Relaxed structures from a DFT study of As on In's site in InAl7N8 (Cm)

They can include metastable forms and reference structures, such as a clean host or a free molecule. Learned potentials proposed many of the starting structures, and made any amorphous part.

A periodic cell (Al28AsIn3N32, charge +1, net moment 1 μB), relaxed in DD-RSH-CAM:
64
Lattice="-5.0701 6.3149 5.4776 5.0701 6.3149 -5.4776 -5.1002 6.3149 -5.4806" pbc="T T T"
Al -0.01 11.075 -8.21
N -0.714 9.508 -7.47
Al -2.606 9.48 -7.314
Al -2.511 12.63 -7.294
N -0.585 12.63 -7.282
Al -2.606 15.779 -7.314
N 1.868 6.315 -5.452
Al -5.091 9.452 -5.474
N -3.15 9.472 -5.454
In 0 9.5 -5.494
N 2.118 9.46 -5.464
In -5.094 12.63 -5.472
N -2.982 12.63 -5.467
Al -5.091 15.808 -5.474
N -3.15 15.787 -5.453
N -2.849 6.315 -5.45
Al -0.076 6.315 -5.444
N -5.73 7.812 -4.58
N -5.73 17.447 -4.58
N -0.642 7.811 -4.47
Al -2.516 7.906 -4.514
Al 2.49 7.864 -4.541
N -5.736 10.899 -4.477
Al -2.54 11.06 -4.517
Al -2.541 14.199 -4.517
N -5.736 14.361 -4.477
N -0.657 11.178 -4.429
N -3.178 4.72 -2.718
Al -0.003 4.756 -2.726
N 1.919 4.759 -2.721
Al -5.08 7.87 -2.733
N -3.178 7.909 -2.718
Al -0.003 7.874 -2.726
N 1.919 7.871 -2.721
Al -5.09 11.016 -2.735
N -3.173 11.034 -2.707
Al -0.003 11.056 -2.694
Al -5.089 14.243 -2.735
N -3.173 14.225 -2.707
N -0.699 6.315 -1.955
N -5.784 9.436 -1.993
Al -2.496 3.16 -1.822
N -0.572 3.158 -1.813
Al -2.587 6.315 -1.825
Al -2.496 9.469 -1.822
N -0.572 9.472 -1.813
Al -7.562 12.63 -1.833
N -5.647 12.63 -1.843
Al -2.665 12.63 -1.801
N -0.733 12.63 -1.775
N -3.127 6.315 0.035
In -5.07 9.444 -0.017
N -2.952 9.484 0.013
Al -5.084 6.315 0.059
Al -2.58 11.08 0.936
Al -2.518 4.724 0.96
N -5.727 7.767 1.049
Al -2.518 7.906 0.96
Al -7.586 11.038 0.963
N -5.712 11.134 1.008
N -3.164 4.756 2.776
Al -5.073 7.889 2.784
N -3.164 7.874 2.776
As -5.071 6.315 5.446

A periodic cell (Al28AsIn3N32), relaxed in DD-RSH-CAM:
64
Lattice="-5.0701 6.3149 5.4776 5.0701 6.3149 -5.4776 -5.1002 6.3149 -5.4806" pbc="T T T"
Al -0.034 11.076 -8.238
N -0.717 9.503 -7.478
Al -2.61 9.466 -7.308
Al -2.511 12.63 -7.286
N -0.587 12.63 -7.279
Al -2.61 15.793 -7.308
N 1.797 6.315 -5.45
Al -5.113 9.415 -5.459
In 0.009 9.523 -5.503
N 2.116 9.473 -5.476
In -5.1 12.63 -5.465
N -2.986 12.63 -5.458
Al -5.113 15.845 -5.459
Al -0.317 6.315 -5.439
N -3.156 9.454 -5.449
Al -0.016 12.63 -5.419
N -3.156 15.805 -5.449
N -5.806 7.811 -4.572
N -5.806 17.449 -4.572
Al -2.461 7.885 -4.532
Al 2.434 7.852 -4.546
N -5.739 10.885 -4.49
Al -2.541 11.052 -4.515
Al -2.541 14.208 -4.515
N -5.738 14.375 -4.49
N -0.585 7.891 -4.411
N -0.661 11.189 -4.423
Al -5.104 7.868 -2.76
Al -5.076 11.013 -2.755
Al -5.076 14.246 -2.755
N -3.189 4.73 -2.739
Al 0.016 4.738 -2.694
N 1.925 4.755 -2.693
N -3.189 7.9 -2.739
Al 0.016 7.892 -2.694
N 1.925 7.875 -2.693
N -3.168 11.019 -2.715
Al -0.019 11.079 -2.675
N -3.168 14.241 -2.715
N -0.701 6.315 -1.954
N -5.787 9.441 -2
N -5.595 12.63 -1.952
N -0.573 3.142 -1.796
Al -2.495 3.167 -1.831
Al -2.594 6.315 -1.84
Al -2.495 9.463 -1.831
N -0.573 9.487 -1.796
Al -7.514 12.63 -1.842
Al -2.714 12.63 -1.78
N -0.775 12.63 -1.746
N -3.128 6.315 0.027
In -5.061 9.422 -0.025
N -2.954 9.472 0.001
N -7.434 12.63 -0.015
As -0.017 12.63 -0.011
Al -7.531 11.06 0.946
Al -2.636 11.093 0.931
Al -2.52 4.722 0.958
Al -2.52 7.908 0.958
N -5.731 7.755 1.054
N -5.655 11.054 1.067
N -3.172 4.762 2.77
Al -5.089 7.866 2.802
N -3.172 7.868 2.77
